Relaxed structures: Pm-3m VIr3(110) on Pm-3m RuAl(110)

2 cells of VIr3(110) on 3 of RuAl(110), with [1-10] along [1-11]; the film is strained by −4.0% and −4.0% in the plane and +2.3% along its normal. The learned potential PET-MAD placed the film on the substrate, for up to three pairs of terminations. DFT then relaxed up to 6 Å on each side of the interface, with the rest of the substrate held and the rest of the film rigid, and the same atoms of each slab alone.

The interface (18 Al, 30 Ir, 18 Ru and 10 V atoms), relaxed in r2SCAN+rVV10:
76
Lattice="2.9786 4.2124 0 -5.9573 4.2124 0 0 0 38.4" pbc="T T F"
Ru -2.975 2.103 6.746
Ru 0.003 2.103 6.746
Ru -2.975 6.316 6.746
Al -4.465 4.21 6.779
Al -1.486 4.21 6.779
Al 1.493 4.21 6.779
Al -1.487 2.102 8.818
Al -4.466 6.315 8.818
Al -1.487 6.315 8.818
Ru -2.977 4.208 8.852
Ru 0.002 4.208 8.852
Ru -2.977 8.421 8.852
Ru -2.977 2.105 10.921
Ru 0.002 2.105 10.921
Al -4.467 4.211 10.937
Al -1.488 4.211 10.937
Al 1.491 4.211 10.937
Ru -2.977 6.317 10.921
Al -1.45 2.112 13.039
Ru -3.009 4.204 13.013
Ru 0.034 4.217 13.013
Al -1.525 6.31 13.039
Al -4.466 6.316 13.058
Ru -2.977 8.423 13.072
Al -1.487 4.21 14.957
Ru -2.976 2.104 15.095
Ru 0.039 2.098 15.222
Al -4.485 4.212 15.183
Al 1.51 4.208 15.184
Ru -3.014 6.323 15.22
Al -1.608 1.907 17.112
Al -1.366 6.514 17.109
Ru -0.226 4.118 17.187
Ru -2.749 4.303 17.184
Al -4.465 6.316 17.48
Ru -5.953 4.209 17.587
Ir -0.713 2.184 19.344
Ir -2.251 6.229 19.343
Ir -3.767 4.126 19.423
Ir 0.803 4.287 19.422
V -5.95 4.207 20.496
V -2.971 2.101 20.634
Ir -1.482 4.207 20.797
Ir -4.46 6.313 20.768
Ir -0.73 2.078 22.13
Ir -2.233 6.336 22.13
Ir -3.723 4.224 22.167
Ir 0.76 4.19 22.167
V -1.481 4.207 23.387
V -4.46 6.313 23.426
Ir -2.971 2.101 23.532
Ir -5.95 4.207 23.564
Ir -0.736 2.103 24.877
Ir -3.715 4.209 24.877
Ir 0.754 4.208 24.881
Ir -2.225 6.314 24.881
V -2.97 2.099 26.252
V -5.949 4.206 26.252
Ir -1.483 4.206 26.253
Ir -4.462 6.312 26.253
Ir -0.738 2.099 27.618
Ir -3.717 4.205 27.618
Ir 0.755 4.212 27.615
Ir -2.224 6.318 27.615
V -1.477 4.204 28.996
V -4.456 6.311 28.996
Ir 0.006 6.312 29.024
Ir -2.973 8.418 29.024
Ir -0.734 2.105 30.414
Ir -3.713 4.211 30.414
Ir 0.752 4.207 30.425
Ir -2.227 6.313 30.425
V -2.966 2.1 31.561
V -5.944 4.206 31.561
Ir -1.485 4.206 31.692
Ir -4.463 6.312 31.692

The strained slab of Pm-3m VIr3(110) alone (30 Ir and 10 V atoms), relaxed in r2SCAN+rVV10:
40
Lattice="2.9786 4.2124 0 -5.9573 4.2124 0 0 0 25.6" pbc="T T F"
Ir -0.754 2.074 6.67
Ir -3.733 4.18 6.67
Ir 0.775 4.236 6.671
Ir -2.204 6.342 6.671
V -2.968 2.102 7.886
V -5.947 4.208 7.886
Ir -1.479 4.208 7.971
Ir -4.458 6.314 7.971
Ir -0.733 2.105 9.372
Ir -3.711 4.211 9.372
Ir 0.753 4.205 9.371
Ir -2.226 6.311 9.371
Ir -2.969 2.101 10.749
Ir -5.947 4.208 10.749
V -1.479 4.208 10.688
V -4.458 6.314 10.688
Ir -0.735 2.103 12.09
Ir -3.713 4.21 12.09
Ir 0.756 4.209 12.095
Ir -2.223 6.315 12.095
V -2.968 2.1 13.466
V -5.947 4.207 13.466
Ir -1.481 4.207 13.467
Ir -4.46 6.313 13.467
Ir -0.736 2.099 14.831
Ir -3.715 4.206 14.831
Ir 0.756 4.212 14.828
Ir -2.222 6.319 14.828
Ir -2.971 2.101 16.238
Ir -5.95 4.207 16.238
V -1.475 4.205 16.21
V -4.454 6.311 16.21
Ir -0.732 2.106 17.628
Ir -3.711 4.212 17.628
Ir 0.754 4.207 17.639
Ir -2.225 6.314 17.639
V -2.964 2.1 18.775
V -5.942 4.207 18.775
Ir -1.483 4.207 18.905
Ir -4.462 6.313 18.905

The interface (18 Al, 30 Ir, 18 Ru and 10 V atoms), relaxed in r2SCAN+rVV10:
76
Lattice="2.9786 4.2124 0 -5.9573 4.2124 0 0 0 38.4" pbc="T T F"
Ru -2.975 2.103 6.759
Ru 0.003 2.103 6.759
Al -4.465 4.21 6.792
Al -1.486 4.21 6.792
Al 1.493 4.21 6.792
Ru -2.975 6.316 6.759
Al -1.487 2.102 8.831
Al -4.466 6.315 8.831
Al -1.487 6.315 8.831
Ru -2.977 4.208 8.864
Ru 0.002 4.208 8.864
Ru -2.977 8.421 8.864
Ru -2.977 2.105 10.934
Ru 0.002 2.105 10.934
Al -4.467 4.211 10.95
Al -1.488 4.211 10.95
Al 1.491 4.211 10.95
Ru -2.977 6.317 10.934
Al -1.531 2.095 13.037
Al -4.442 6.334 13.034
Al -1.484 6.326 13.045
Ru -5.943 4.226 13.056
Ru -2.975 4.217 13.057
Ru -0.027 4.205 13.061
Ru -0.019 2.119 15.099
Al 1.473 4.222 15.109
Al -4.414 4.231 15.16
Al -1.551 4.215 15.199
Ru -2.954 6.333 15.17
Ru -0.035 6.322 15.206
Al -1.48 2.079 17.131
Al 1.476 2.186 17.061
Ru -5.938 4.212 17.244
Ru -0.025 4.262 17.317
Al -1.53 6.335 17.318
Ru -3.048 4.252 17.653
Ir -4.821 5.533 19.32
Ir -1.362 3.11 19.366
V 0.129 5.269 19.414
V -3.329 7.595 19.36
Ir -3.827 3.274 20.249
Ir -2.364 5.396 20.231
Ir -0.844 1.164 20.955
Ir 0.636 3.26 20.957
Ir -0.262 5.473 22.035
Ir -2.921 7.376 22.02
V -1.74 3.365 22.077
V -4.42 5.266 22.096
Ir -0.855 1.151 23.543
Ir 0.643 3.277 23.544
Ir -3.839 3.25 23.64
Ir -2.334 5.386 23.632
Ir -1.597 3.266 24.944
Ir -4.575 5.372 24.944
V -0.105 5.372 24.943
V -3.083 7.478 24.943
Ir -0.849 1.162 26.321
Ir -3.827 3.268 26.321
Ir 0.639 3.269 26.316
Ir -2.339 5.375 26.316
V -1.595 3.264 27.71
V -4.573 5.371 27.71
Ir -0.106 5.373 27.656
Ir -3.085 7.479 27.656
Ir -0.849 1.16 29.028
Ir -3.827 3.266 29.028
Ir 0.641 3.268 29.029
Ir -2.338 5.374 29.029
Ir -1.593 3.267 30.386
Ir -4.572 5.373 30.386
V -0.106 5.369 30.551
V -3.085 7.475 30.551
Ir -0.863 1.137 31.714
Ir -3.842 3.243 31.714
Ir 0.657 3.286 31.712
Ir -2.321 5.392 31.712

The strained slab of Pm-3m VIr3(110) alone (30 Ir and 10 V atoms), relaxed in r2SCAN+rVV10:
40
Lattice="2.9786 4.2124 0 -5.9573 4.2124 0 0 0 25.6" pbc="T T F"
Ir -1.66 3.284 6.644
Ir -4.639 5.39 6.644
V -0.17 5.391 6.82
V -3.149 7.497 6.82
Ir -0.913 1.181 7.896
Ir -3.892 3.287 7.896
Ir 0.574 3.285 7.889
Ir -2.405 5.391 7.889
Ir -0.171 5.39 9.338
Ir -3.15 7.497 9.338
V -1.659 3.285 9.403
V -4.638 5.391 9.403
Ir -0.916 1.178 10.752
Ir -3.894 3.284 10.753
Ir 0.577 3.288 10.757
Ir -2.402 5.394 10.757
Ir -1.661 3.285 12.136
Ir -4.639 5.391 12.136
V -0.169 5.391 12.135
V -3.147 7.497 12.135
Ir -0.913 1.181 13.513
Ir -3.891 3.287 13.513
Ir 0.575 3.288 13.508
Ir -2.403 5.394 13.508
Ir -0.17 5.392 14.848
Ir -3.149 7.498 14.848
V -1.659 3.283 14.902
V -4.637 5.389 14.902
Ir -0.913 1.179 16.22
Ir -3.891 3.285 16.22
Ir 0.577 3.287 16.221
Ir -2.401 5.393 16.221
Ir -1.657 3.285 17.578
Ir -4.636 5.392 17.578
V -0.17 5.388 17.743
V -3.149 7.494 17.743
Ir -0.927 1.156 18.906
Ir -3.906 3.262 18.906
Ir 0.594 3.304 18.904
Ir -2.385 5.411 18.904
